Relaxed structures: SrHfV2O8

A uniaxial stress strained SrHfV2O8 along [001]. Positive strain is tensile. Indices refer to the conventional cell of the ordered crystal (C2/m). The atoms and the rest of the lattice relaxed, so that the only stress is the imposed one.

SrHfV2O8 (C2/m), relaxed in r2SCAN (our DFT code):
{"group": "C2/m", "cell": {"a": 8.737, "b": 5.732, "c": 7.344, "beta": 91.17}, "sites": [["Hf", "2c", 0, 0, 0.5], ["O", "4i", 0.2124, 0.5, 0.0717], ["O", "4i", 0.2307, 0, 0.5579], ["O", "8j", 0.025, 0.2449, 0.293], ["Sr", "2a", 0, 0, 0], ["V", "4i", 0.1341, 0.5, 0.2734]]}

SrHfV2O8 (C2/m), relaxed in vdW-DF2 (VASP):
{"group": "C2/m", "cell": {"a": 8.956, "b": 5.852, "c": 7.459, "beta": 90.77}, "sites": [["Hf", "2c", 0, 0, 0.5], ["O", "4i", 0.2137, 0.5, 0.0665], ["O", "4i", 0.2275, 0, 0.5618], ["O", "8j", 0.0279, 0.2443, 0.2935], ["Sr", "2a", 0, 0, 0], ["V", "4i", 0.136, 0.5, 0.2713]]}

SrHfV2O8 (C2/m), -1.5% uniaxial strain along [001], relaxed in r2SCAN (our DFT code):
{"group": "C2/m", "cell": {"a": 8.78, "b": 5.755, "c": 7.234, "beta": 90.92}, "sites": [["Hf", "2c", 0, 0, 0.5], ["O", "4i", 0.2126, 0.5, 0.0666], ["O", "4i", 0.2294, 0, 0.5593], ["O", "8j", 0.0263, 0.2457, 0.292], ["Sr", "2a", 0, 0, 0], ["V", "4i", 0.1349, 0.5, 0.2716]]}

SrHfV2O8 (C2/m), -1.5% uniaxial strain along [001], relaxed in PBEsol (our DFT code):
{"group": "C2/m", "cell": {"a": 8.824, "b": 5.741, "c": 7.183, "beta": 90.28}, "sites": [["Hf", "2c", 0, 0, 0.5], ["O", "4i", 0.2168, 0.5, 0.0639], ["O", "4i", 0.2271, 0, 0.561], ["O", "8j", 0.0291, 0.2454, 0.2909], ["Sr", "2a", 0, 0, 0], ["V", "4i", 0.1378, 0.5, 0.2706]]}

SrHfV2O8 (C2/m), -1.5% uniaxial strain along [001], relaxed in vdW-DF2 (VASP):
{"group": "C2/m", "cell": {"a": 8.998, "b": 5.875, "c": 7.346, "beta": 90.53}, "sites": [["Hf", "2c", 0, 0, 0.5], ["O", "4i", 0.2137, 0.5, 0.0613], ["O", "4i", 0.2263, 0, 0.5632], ["O", "8j", 0.029, 0.2451, 0.2925], ["Sr", "2a", 0, 0, 0], ["V", "4i", 0.1368, 0.5, 0.2694]]}

SrHfV2O8 (C2/m), -0.75% uniaxial strain along [001], relaxed in r2SCAN (our DFT code):
{"group": "C2/m", "cell": {"a": 8.756, "b": 5.743, "c": 7.289, "beta": 91.07}, "sites": [["Hf", "2c", 0, 0, 0.5], ["O", "4i", 0.2125, 0.5, 0.0693], ["O", "4i", 0.2301, 0, 0.5584], ["O", "8j", 0.0256, 0.2453, 0.2925], ["Sr", "2a", 0, 0, 0], ["V", "4i", 0.1344, 0.5, 0.2726]]}

SrHfV2O8 (C2/m), -0.75% uniaxial strain along [001], relaxed in PBEsol (our DFT code):
{"group": "C2/m", "cell": {"a": 8.798, "b": 5.73, "c": 7.237, "beta": 90.45}, "sites": [["Hf", "2c", 0, 0, 0.5], ["O", "4i", 0.2167, 0.5, 0.0669], ["O", "4i", 0.228, 0, 0.5598], ["O", "8j", 0.0282, 0.245, 0.2914], ["Sr", "2a", 0, 0, 0], ["V", "4i", 0.1372, 0.5, 0.2716]]}

SrHfV2O8 (C2/m), -0.75% uniaxial strain along [001], relaxed in vdW-DF2 (VASP):
{"group": "C2/m", "cell": {"a": 8.976, "b": 5.864, "c": 7.402, "beta": 90.66}, "sites": [["Hf", "2c", 0, 0, 0.5], ["O", "4i", 0.2136, 0.5, 0.064], ["O", "4i", 0.2269, 0, 0.5624], ["O", "8j", 0.0284, 0.2447, 0.2929], ["Sr", "2a", 0, 0, 0], ["V", "4i", 0.1363, 0.5, 0.2704]]}

SrHfV2O8 (C2/m), +0.75% uniaxial strain along [001], relaxed in r2SCAN (our DFT code):
{"group": "C2/m", "cell": {"a": 8.717, "b": 5.72, "c": 7.399, "beta": 91.26}, "sites": [["Hf", "2c", 0, 0, 0.5], ["O", "4i", 0.2125, 0.5, 0.0741], ["O", "4i", 0.2312, 0, 0.5574], ["O", "8j", 0.0245, 0.2445, 0.2935], ["Sr", "2a", 0, 0, 0], ["V", "4i", 0.1338, 0.5, 0.2743]]}

SrHfV2O8 (C2/m), +0.75% uniaxial strain along [001], relaxed in PBEsol (our DFT code):
{"group": "C2/m", "cell": {"a": 8.754, "b": 5.707, "c": 7.347, "beta": 90.69}, "sites": [["Hf", "2c", 0, 0, 0.5], ["O", "4i", 0.2167, 0.5, 0.0721], ["O", "4i", 0.2294, 0, 0.5583], ["O", "8j", 0.0269, 0.2442, 0.2924], ["Sr", "2a", 0, 0, 0], ["V", "4i", 0.1364, 0.5, 0.2735]]}

SrHfV2O8 (C2/m), +0.75% uniaxial strain along [001], relaxed in vdW-DF2 (VASP):
{"group": "C2/m", "cell": {"a": 8.939, "b": 5.841, "c": 7.514, "beta": 90.84}, "sites": [["Hf", "2c", 0, 0, 0.5], ["O", "4i", 0.2138, 0.5, 0.0689], ["O", "4i", 0.2279, 0, 0.5613], ["O", "8j", 0.0275, 0.2439, 0.294], ["Sr", "2a", 0, 0, 0], ["V", "4i", 0.1359, 0.5, 0.2722]]}

SrHfV2O8 (C2/m), +1.5% uniaxial strain along [001], relaxed in r2SCAN (our DFT code):
{"group": "C2/m", "cell": {"a": 8.7, "b": 5.708, "c": 7.454, "beta": 91.32}, "sites": [["Hf", "2c", 0, 0, 0.5], ["O", "4i", 0.2126, 0.5, 0.0764], ["O", "4i", 0.2316, 0, 0.557], ["O", "8j", 0.0242, 0.2442, 0.294], ["Sr", "2a", 0, 0, 0], ["V", "4i", 0.1336, 0.5, 0.2751]]}

SrHfV2O8 (C2/m), +1.5% uniaxial strain along [001], relaxed in PBEsol (our DFT code):
{"group": "C2/m", "cell": {"a": 8.739, "b": 5.695, "c": 7.402, "beta": 90.74}, "sites": [["Hf", "2c", 0, 0, 0.5], ["O", "4i", 0.217, 0.5, 0.0744], ["O", "4i", 0.2297, 0, 0.5579], ["O", "8j", 0.0267, 0.2439, 0.2929], ["Sr", "2a", 0, 0, 0], ["V", "4i", 0.1363, 0.5, 0.2744]]}

SrHfV2O8 (C2/m), +1.5% uniaxial strain along [001], relaxed in vdW-DF2 (VASP):
{"group": "C2/m", "cell": {"a": 8.922, "b": 5.829, "c": 7.57, "beta": 90.91}, "sites": [["Hf", "2c", 0, 0, 0.5], ["O", "4i", 0.2139, 0.5, 0.0712], ["O", "4i", 0.2283, 0, 0.561], ["O", "8j", 0.0271, 0.2436, 0.2945], ["Sr", "2a", 0, 0, 0], ["V", "4i", 0.1357, 0.5, 0.2729]]}

SrHfV2O8 (C2/m), +1.5% uniaxial strain along [001], other dimensions held, relaxed in r2SCAN (our DFT code):
{"group": "C2/m", "cell": {"a": 8.736, "b": 5.732, "c": 7.454, "beta": 91.18}, "sites": [["Hf", "2c", 0, 0, 0.5], ["O", "4i", 0.2132, 0.5, 0.0766], ["O", "4i", 0.2305, 0, 0.5581], ["O", "8j", 0.0257, 0.2444, 0.2946], ["Sr", "2a", 0, 0, 0], ["V", "4i", 0.1344, 0.5, 0.2754]]}

SrHfV2O8 (C2/m), +1.5% uniaxial strain along [001], other dimensions held, relaxed in PBEsol (our DFT code):
{"group": "C2/m", "cell": {"a": 8.775, "b": 5.718, "c": 7.402, "beta": 90.6}, "sites": [["Hf", "2c", 0, 0, 0.5], ["O", "4i", 0.2176, 0.5, 0.0746], ["O", "4i", 0.2286, 0, 0.5591], ["O", "8j", 0.0282, 0.244, 0.2935], ["Sr", "2a", 0, 0, 0], ["V", "4i", 0.1371, 0.5, 0.2746]]}

SrHfV2O8 (C2/m), +1.5% uniaxial strain along [001], other dimensions held, relaxed in vdW-DF2 (VASP):
{"group": "C2/m", "cell": {"a": 8.955, "b": 5.852, "c": 7.57, "beta": 90.78}, "sites": [["Hf", "2c", 0, 0, 0.5], ["O", "4i", 0.2144, 0.5, 0.0714], ["O", "4i", 0.2273, 0, 0.5619], ["O", "8j", 0.0285, 0.2438, 0.295], ["Sr", "2a", 0, 0, 0], ["V", "4i", 0.1364, 0.5, 0.2732]]}
